Relaxed structures from a DFT study of InEt3 adsorbed on hydroxylated wurtzite ZnO(10-10), with 3.0 terminal OH, 3.0 bridging OH and 3.0 H2O per nm²

They can include metastable forms and reference structures, such as a clean host or a free molecule. Learned potentials proposed many of the starting structures, and made any amorphous part.

A slab (C6H47InO80Zn64), relaxed in r2SCAN+rVV10 with the first 88 atoms held:
198
Lattice="12.9027 0 0 0 10.3924 0 0 0 38" pbc="T T F"
H 1.854 4.167 5.003
H 8.318 4.17 5.008
H 1.847 9.373 5
H 8.319 9.37 5.009
H 6.069 4.037 5.57
H 12.515 4.037 5.569
H 6.075 9.238 5.571
H 12.517 9.236 5.568
O 1.286 4.003 5.761
O 5.088 4.026 5.765
O 7.744 4.007 5.762
O 11.533 4.026 5.764
O 1.282 9.206 5.76
O 5.092 9.226 5.764
O 7.747 9.205 5.763
O 11.533 9.224 5.76
H 4.942 3.122 6.176
H 11.389 3.121 6.174
H 4.946 8.321 6.171
H 11.388 8.32 6.169
H 1.544 2.453 6.562
H 7.999 2.456 6.565
H 1.546 7.647 6.561
H 8.002 7.651 6.565
O 4.84 1.925 7.349
O 11.291 1.925 7.347
Zn 1.596 5.087 7.326
Zn 8.048 5.091 7.327
O 4.841 7.121 7.347
O 11.292 7.121 7.347
Zn 1.595 10.286 7.326
Zn 8.048 10.287 7.33
Zn 4.858 0.016 7.388
Zn 11.307 0.016 7.384
O 1.598 1.899 7.387
O 8.049 1.902 7.389
Zn 4.857 5.213 7.388
Zn 11.308 5.212 7.388
O 1.599 7.095 7.386
O 8.051 7.097 7.39
Zn 3.285 2.573 8.286
Zn 6.37 2.577 8.334
Zn 9.738 2.574 8.288
Zn 12.822 2.575 8.333
O 3.223 4.545 8.29
O 9.675 4.546 8.292
Zn 3.287 7.769 8.285
Zn 6.372 7.772 8.333
Zn 9.739 7.77 8.288
Zn 12.823 7.772 8.332
O 3.223 9.742 8.289
O 9.676 9.742 8.292
O 0.008 4.541 8.365
O 6.46 4.542 8.366
O 0.007 9.737 8.365
O 6.46 9.737 8.367
O 3.217 1.942 10.145
O 9.669 1.943 10.146
O 3.217 7.139 10.144
O 9.669 7.139 10.147
O 0 1.941 10.18
O 6.451 1.942 10.181
Zn 0.002 5.164 10.217
Zn 3.221 5.161 10.169
Zn 6.453 5.164 10.218
Zn 9.673 5.161 10.171
O 0 7.138 10.18
O 6.451 7.138 10.181
Zn 0.001 10.359 10.217
Zn 3.221 10.357 10.169
Zn 6.452 10.36 10.218
Zn 9.673 10.357 10.171
Zn 1.617 2.58 11.08
Zn 4.825 2.575 11.082
Zn 8.068 2.58 11.08
Zn 11.278 2.576 11.082
O 1.624 4.546 11.136
O 4.824 4.545 11.131
O 8.075 4.546 11.136
O 11.277 4.545 11.132
Zn 1.617 7.777 11.079
Zn 4.826 7.771 11.081
Zn 8.068 7.777 11.08
Zn 11.279 7.772 11.082
O 1.623 9.742 11.136
O 4.824 9.74 11.131
O 8.075 9.743 11.136
O 11.276 9.74 11.132
O 1.606 1.963 12.954
O 4.842 1.966 12.961
O 8.038 1.964 12.956
O 11.29 1.959 12.954
Zn 1.604 5.193 12.987
Zn 4.843 5.184 12.984
Zn 8.062 5.189 12.99
Zn 11.292 5.183 12.985
O 1.597 7.162 12.952
O 4.842 7.157 12.957
O 8.048 7.16 12.952
O 11.294 7.155 12.955
Zn 1.605 10.389 12.983
Zn 4.84 10.39 12.975
Zn 8.06 10.389 12.985
Zn 11.292 10.38 12.985
Zn 3.22 2.599 13.886
Zn 6.444 2.596 13.931
Zn 9.665 2.58 13.881
Zn 12.899 2.578 13.912
O 0.003 4.556 13.924
O 3.219 4.569 13.902
O 6.454 4.571 13.933
O 9.674 4.553 13.899
Zn 3.216 7.768 13.877
Zn 6.45 7.763 13.919
Zn 9.669 7.779 13.878
Zn 12.897 7.776 13.919
O 3.227 9.744 13.897
O 6.443 9.745 13.924
O 0.005 9.753 13.923
O 9.67 9.752 13.897
Zn 3.208 0.039 15.701
Zn 6.463 0.034 15.741
O 3.206 1.976 15.732
O 9.655 1.954 15.724
Zn 9.756 5.186 15.749
O 3.214 7.16 15.733
O 9.658 7.15 15.72
Zn 9.761 10.385 15.747
O 6.442 1.977 15.806
O 12.894 1.96 15.78
Zn 3.3 5.178 15.757
Zn 6.388 5.169 15.807
Zn 12.832 5.18 15.786
O 6.44 7.163 15.804
O 12.898 7.152 15.791
Zn 12.832 10.382 15.786
Zn 11.264 2.62 16.704
O 1.617 4.514 16.699
O 4.828 4.527 16.731
O 8.084 4.508 16.685
O 11.286 4.529 16.728
Zn 4.817 7.736 16.727
Zn 11.262 7.814 16.707
O 1.622 9.699 16.687
O 4.825 9.72 16.683
O 8.067 9.698 16.672
O 11.288 9.721 16.723
Zn 1.605 2.516 16.776
Zn 8.076 2.51 16.796
Zn 4.812 2.608 16.804
Zn 1.609 7.702 16.769
Zn 8.081 7.703 16.779
H 1.664 5.071 17.523
H 8.128 5.062 17.515
H 1.645 10.296 17.505
H 4.784 10.323 17.497
H 8.147 10.293 17.488
H 11.211 0.532 17.92
H 11.181 5.724 17.919
H 4.72 5.702 17.964
O 1.84 1.331 18.265
O 8.404 1.313 18.267
O 4.586 1.355 18.287
O 11.046 1.434 18.319
O 1.928 6.613 18.326
O 8.383 6.595 18.312
O 11.032 6.629 18.321
H 3.611 1.341 18.447
O 4.555 6.612 18.352
H 10.06 1.417 18.5
H 3.565 6.621 18.531
H 10.05 6.637 18.521
H 6.722 3.708 18.748
H 6.486 9.363 18.862
H 7.847 1.404 19.051
H 1.341 1.492 19.07
H 7.802 6.736 19.066
H 1.373 6.775 19.094
C 6.545 3.716 19.832
H 5.09 9.074 19.889
C 6.173 9.229 19.904
H 5.902 4.584 20.014
In 5.419 1.881 20.34
H 8.454 4.726 20.269
H 6.616 8.285 20.252
H 2.711 0.065 20.515
H 8.509 2.983 20.483
C 7.865 3.861 20.594
H 7.659 0.172 20.74
H 2.812 2.615 20.732
C 6.574 0.031 20.768
C 3.459 1.955 21.32
C 2.825 0.572 21.478
H 7.688 3.98 21.666
H 6.34 10.207 21.815
H 1.832 0.61 21.942
H 3.442 10.312 22.102
H 3.565 2.436 22.297

A slab (C6H47InO80Zn64), relaxed in r2SCAN+rVV10 with the first 88 atoms held:
198
Lattice="12.9027 0 0 0 10.3924 0 0 0 38" pbc="T T F"
H 1.854 4.167 5.003
H 8.318 4.17 5.008
H 1.847 9.373 5
H 8.319 9.37 5.009
H 6.069 4.037 5.57
H 12.515 4.037 5.569
H 6.075 9.238 5.571
H 12.517 9.236 5.568
O 1.286 4.003 5.761
O 5.088 4.026 5.765
O 7.744 4.007 5.762
O 11.533 4.026 5.764
O 1.282 9.206 5.76
O 5.092 9.226 5.764
O 7.747 9.205 5.763
O 11.533 9.224 5.76
H 4.942 3.122 6.176
H 11.389 3.121 6.174
H 4.946 8.321 6.171
H 11.388 8.32 6.169
H 1.544 2.453 6.562
H 7.999 2.456 6.565
H 1.546 7.647 6.561
H 8.002 7.651 6.565
O 4.84 1.925 7.349
O 11.291 1.925 7.347
Zn 1.596 5.087 7.326
Zn 8.048 5.091 7.327
O 4.841 7.121 7.347
O 11.292 7.121 7.347
Zn 1.595 10.286 7.326
Zn 8.048 10.287 7.33
Zn 4.858 0.016 7.388
Zn 11.307 0.016 7.384
O 1.598 1.899 7.387
O 8.049 1.902 7.389
Zn 4.857 5.213 7.388
Zn 11.308 5.212 7.388
O 1.599 7.095 7.386
O 8.051 7.097 7.39
Zn 3.285 2.573 8.286
Zn 6.37 2.577 8.334
Zn 9.738 2.574 8.288
Zn 12.822 2.575 8.333
O 3.223 4.545 8.29
O 9.675 4.546 8.292
Zn 3.287 7.769 8.285
Zn 6.372 7.772 8.333
Zn 9.739 7.77 8.288
Zn 12.823 7.772 8.332
O 3.223 9.742 8.289
O 9.676 9.742 8.292
O 0.008 4.541 8.365
O 6.46 4.542 8.366
O 0.007 9.737 8.365
O 6.46 9.737 8.367
O 3.217 1.942 10.145
O 9.669 1.943 10.146
O 3.217 7.139 10.144
O 9.669 7.139 10.147
O 0 1.941 10.18
O 6.451 1.942 10.181
Zn 0.002 5.164 10.217
Zn 3.221 5.161 10.169
Zn 6.453 5.164 10.218
Zn 9.673 5.161 10.171
O 0 7.138 10.18
O 6.451 7.138 10.181
Zn 0.001 10.359 10.217
Zn 3.221 10.357 10.169
Zn 6.452 10.36 10.218
Zn 9.673 10.357 10.171
Zn 1.617 2.58 11.08
Zn 4.825 2.575 11.082
Zn 8.068 2.58 11.08
Zn 11.278 2.576 11.082
O 1.624 4.546 11.136
O 4.824 4.545 11.131
O 8.075 4.546 11.136
O 11.277 4.545 11.132
Zn 1.617 7.777 11.079
Zn 4.826 7.771 11.081
Zn 8.068 7.777 11.08
Zn 11.279 7.772 11.082
O 1.623 9.742 11.136
O 4.824 9.74 11.131
O 8.075 9.743 11.136
O 11.276 9.74 11.132
O 1.593 1.963 12.953
O 4.841 1.959 12.955
O 8.05 1.963 12.953
O 11.295 1.959 12.956
Zn 1.606 5.189 12.99
Zn 4.838 5.183 12.982
Zn 8.057 5.192 12.985
Zn 11.296 5.187 12.982
O 1.597 7.158 12.952
O 4.842 7.155 12.955
O 8.05 7.16 12.953
O 11.299 7.16 12.959
Zn 1.607 10.386 12.991
Zn 4.841 10.379 12.983
Zn 8.059 10.387 12.989
Zn 11.296 10.379 12.986
Zn 3.215 2.582 13.876
Zn 6.447 2.579 13.914
Zn 9.671 2.58 13.876
Zn 12.898 2.578 13.923
O 3.221 4.554 13.898
O 6.453 4.557 13.921
O 9.674 4.554 13.892
O 12.901 4.558 13.931
Zn 0.004 7.78 13.922
Zn 3.217 7.779 13.877
Zn 6.446 7.776 13.913
Zn 9.67 7.786 13.869
O 0.002 9.757 13.937
O 3.223 9.751 13.898
O 6.454 9.753 13.926
O 9.673 9.758 13.907
O 3.207 1.957 15.721
O 9.668 1.975 15.73
Zn 3.299 5.186 15.746
Zn 9.741 5.184 15.729
O 3.213 7.152 15.721
O 9.666 7.152 15.717
Zn 3.306 10.387 15.745
Zn 9.755 0.011 15.751
Zn 12.838 -0.001 15.801
O 6.442 1.96 15.789
O 12.886 1.974 15.804
Zn 6.376 5.184 15.779
Zn 12.841 5.184 15.79
O 0.001 7.159 15.803
O 6.448 7.156 15.791
Zn 6.381 10.382 15.786
Zn 4.809 2.625 16.703
Zn 11.266 2.647 16.729
O 1.619 4.505 16.676
O 4.833 4.533 16.726
O 8.066 4.504 16.677
O 11.272 4.567 16.745
Zn 8.07 7.716 16.736
Zn 4.813 7.824 16.706
Zn 11.269 7.838 16.667
O 1.631 9.706 16.677
O 4.835 9.731 16.731
O 8.073 9.714 16.69
O 11.28 9.739 16.734
Zn 1.62 2.509 16.769
Zn 8.065 2.498 16.759
Zn 1.633 7.702 16.778
H 8.113 5.044 17.506
H 1.685 5.074 17.499
H 1.678 10.253 17.508
H 8.123 10.263 17.519
H 4.727 0.538 17.921
H 11.184 0.548 17.941
H 4.753 5.731 17.91
H 11.155 5.696 17.862
O 1.932 1.417 18.316
O 4.579 1.443 18.325
O 8.378 1.421 18.323
O 11.022 1.453 18.337
O 1.952 6.542 18.287
O 4.596 6.632 18.318
O 8.422 6.604 18.287
O 10.96 6.604 18.299
H 9.924 6.609 18.408
H 3.595 1.454 18.52
H 10.037 1.453 18.524
H 3.609 6.624 18.497
H 0.35 8.879 18.71
H 12.847 4.361 18.977
H 1.339 1.549 19.061
H 7.808 1.563 19.083
H 1.421 6.703 19.073
H 7.975 6.834 19.107
H 9.415 8.969 19.281
C 0.184 8.96 19.791
H 11.421 4.011 19.935
H 12.485 9.867 19.918
C 12.499 4.184 20
H 2.136 9.909 20.156
H 0.044 3.24 20.335
In 11.845 7.249 20.436
C 9.365 9.091 20.369
H 2.121 8.184 20.479
C 1.514 9.092 20.538
H 8.329 9.361 20.612
H 9.985 9.96 20.604
C 12.846 5.348 20.927
H 1.027 5.496 20.96
H 9.161 7.003 20.977
C 9.848 7.845 21.114
H 1.351 9.286 21.602
H 12.549 5.107 21.952
H 9.87 8.034 22.191

A slab (C6H47InO80Zn64), relaxed in r2SCAN+rVV10 with the first 88 atoms held:
198
Lattice="12.9027 0 0 0 10.3924 0 0 0 38" pbc="T T F"
H 1.854 4.167 5.003
H 8.318 4.17 5.008
H 1.847 9.373 5
H 8.319 9.37 5.009
H 6.069 4.037 5.57
H 12.515 4.037 5.569
H 6.075 9.238 5.571
H 12.517 9.236 5.568
O 1.286 4.003 5.761
O 5.088 4.026 5.765
O 7.744 4.007 5.762
O 11.533 4.026 5.764
O 1.282 9.206 5.76
O 5.092 9.226 5.764
O 7.747 9.205 5.763
O 11.533 9.224 5.76
H 4.942 3.122 6.176
H 11.389 3.121 6.174
H 4.946 8.321 6.171
H 11.388 8.32 6.169
H 1.544 2.453 6.562
H 7.999 2.456 6.565
H 1.546 7.647 6.561
H 8.002 7.651 6.565
O 4.84 1.925 7.349
O 11.291 1.925 7.347
Zn 1.596 5.087 7.326
Zn 8.048 5.091 7.327
O 4.841 7.121 7.347
O 11.292 7.121 7.347
Zn 1.595 10.286 7.326
Zn 8.048 10.287 7.33
Zn 4.858 0.016 7.388
Zn 11.307 0.016 7.384
O 1.598 1.899 7.387
O 8.049 1.902 7.389
Zn 4.857 5.213 7.388
Zn 11.308 5.212 7.388
O 1.599 7.095 7.386
O 8.051 7.097 7.39
Zn 3.285 2.573 8.286
Zn 6.37 2.577 8.334
Zn 9.738 2.574 8.288
Zn 12.822 2.575 8.333
O 3.223 4.545 8.29
O 9.675 4.546 8.292
Zn 3.287 7.769 8.285
Zn 6.372 7.772 8.333
Zn 9.739 7.77 8.288
Zn 12.823 7.772 8.332
O 3.223 9.742 8.289
O 9.676 9.742 8.292
O 0.008 4.541 8.365
O 6.46 4.542 8.366
O 0.007 9.737 8.365
O 6.46 9.737 8.367
O 3.217 1.942 10.145
O 9.669 1.943 10.146
O 3.217 7.139 10.144
O 9.669 7.139 10.147
O 0 1.941 10.18
O 6.451 1.942 10.181
Zn 0.002 5.164 10.217
Zn 3.221 5.161 10.169
Zn 6.453 5.164 10.218
Zn 9.673 5.161 10.171
O 0 7.138 10.18
O 6.451 7.138 10.181
Zn 0.001 10.359 10.217
Zn 3.221 10.357 10.169
Zn 6.452 10.36 10.218
Zn 9.673 10.357 10.171
Zn 1.617 2.58 11.08
Zn 4.825 2.575 11.082
Zn 8.068 2.58 11.08
Zn 11.278 2.576 11.082
O 1.624 4.546 11.136
O 4.824 4.545 11.131
O 8.075 4.546 11.136
O 11.277 4.545 11.132
Zn 1.617 7.777 11.079
Zn 4.826 7.771 11.081
Zn 8.068 7.777 11.08
Zn 11.279 7.772 11.082
O 1.623 9.742 11.136
O 4.824 9.74 11.131
O 8.075 9.743 11.136
O 11.276 9.74 11.132
O 8.047 1.962 12.949
O 11.289 1.958 12.949
O 1.616 1.966 12.959
O 4.831 1.964 12.969
Zn 1.619 5.188 12.991
Zn 4.834 5.179 12.988
Zn 8.062 5.192 12.987
Zn 11.291 5.185 12.984
O 1.605 7.158 12.951
O 4.837 7.155 12.957
O 8.047 7.16 12.951
O 11.291 7.155 12.955
Zn 1.613 10.389 12.986
Zn 4.835 10.384 12.984
Zn 8.057 10.387 12.986
Zn 11.287 10.379 12.98
Zn 3.219 2.575 13.924
Zn 6.45 2.587 13.911
Zn 9.665 2.585 13.872
Zn 12.899 2.591 13.887
O 3.222 4.548 13.92
O 0.005 4.566 13.921
O 6.455 4.563 13.921
O 9.673 4.557 13.904
Zn -0.001 7.767 13.909
Zn 3.217 7.787 13.881
Zn 6.446 7.771 13.914
Zn 9.667 7.776 13.877
O 0.003 9.744 13.904
O 6.449 9.749 13.918
O 9.669 9.748 13.896
O 3.22 9.765 13.923
O 9.661 1.953 15.714
O 12.886 1.96 15.746
O 3.208 7.165 15.728
O 9.656 7.155 15.725
Zn 9.742 10.383 15.739
Zn 12.824 10.386 15.749
O 3.21 1.962 15.806
O 6.46 1.96 15.779
Zn 3.303 5.199 15.765
Zn 6.4 5.195 15.781
Zn 9.752 5.191 15.753
Zn 12.837 5.186 15.786
O 6.447 7.17 15.795
O 12.894 7.159 15.785
Zn 3.286 10.386 15.775
Zn 6.399 10.383 15.769
Zn 4.846 2.643 16.721
Zn 11.265 2.632 16.669
O 1.62 4.516 16.692
O 4.851 4.545 16.716
O 8.074 4.506 16.694
O 11.286 4.536 16.726
Zn 4.814 7.821 16.708
Zn 11.265 7.817 16.699
O 1.599 9.708 16.683
O 4.84 9.738 16.73
O 8.07 9.712 16.696
O 11.284 9.729 16.712
Zn 1.587 2.519 16.762
Zn 8.078 2.498 16.77
Zn 1.61 7.699 16.767
Zn 8.072 7.706 16.771
H 1.662 5.063 17.525
H 8.123 5.059 17.52
H 1.56 10.229 17.522
H 8.139 10.28 17.513
H 4.905 0.427 17.821
H 11.197 0.491 17.826
H 4.732 5.748 17.949
H 11.197 5.74 17.941
O 5.011 1.346 18.27
O 8.448 1.417 18.32
O 11.113 1.397 18.275
O 1.913 6.604 18.312
O 8.382 6.614 18.326
O 11.037 6.648 18.328
O 4.572 6.657 18.33
O 1.331 1.46 18.369
H 10.146 1.44 18.53
H 3.588 6.654 18.525
H 10.055 6.651 18.522
H 0.385 1.456 18.582
H 3.567 3.818 18.708
H 4.404 1.399 19.025
H 3.223 9.537 18.97
H 7.852 1.548 19.062
H 1.365 6.77 19.083
H 7.821 6.772 19.09
H 12.565 3.718 19.273
C 3.465 3.798 19.801
H 1.778 9.275 19.935
H 2.898 4.704 20.044
C 2.863 9.408 19.997
H 5.422 4.736 20.137
H 5.454 2.979 20.236
In 2.185 2.092 20.397
C 12.583 3.884 20.357
H 3.287 8.463 20.357
C 4.846 3.86 20.458
H 0.312 4.761 20.526
H 11.563 4.164 20.644
C 3.237 0.202 20.886
H 4.325 0.333 20.907
H 12.422 1.814 20.985
C 0.198 2.662 21.119
H 4.766 3.915 21.547
H 2.959 10.38 21.922
H 0.225 2.867 22.192
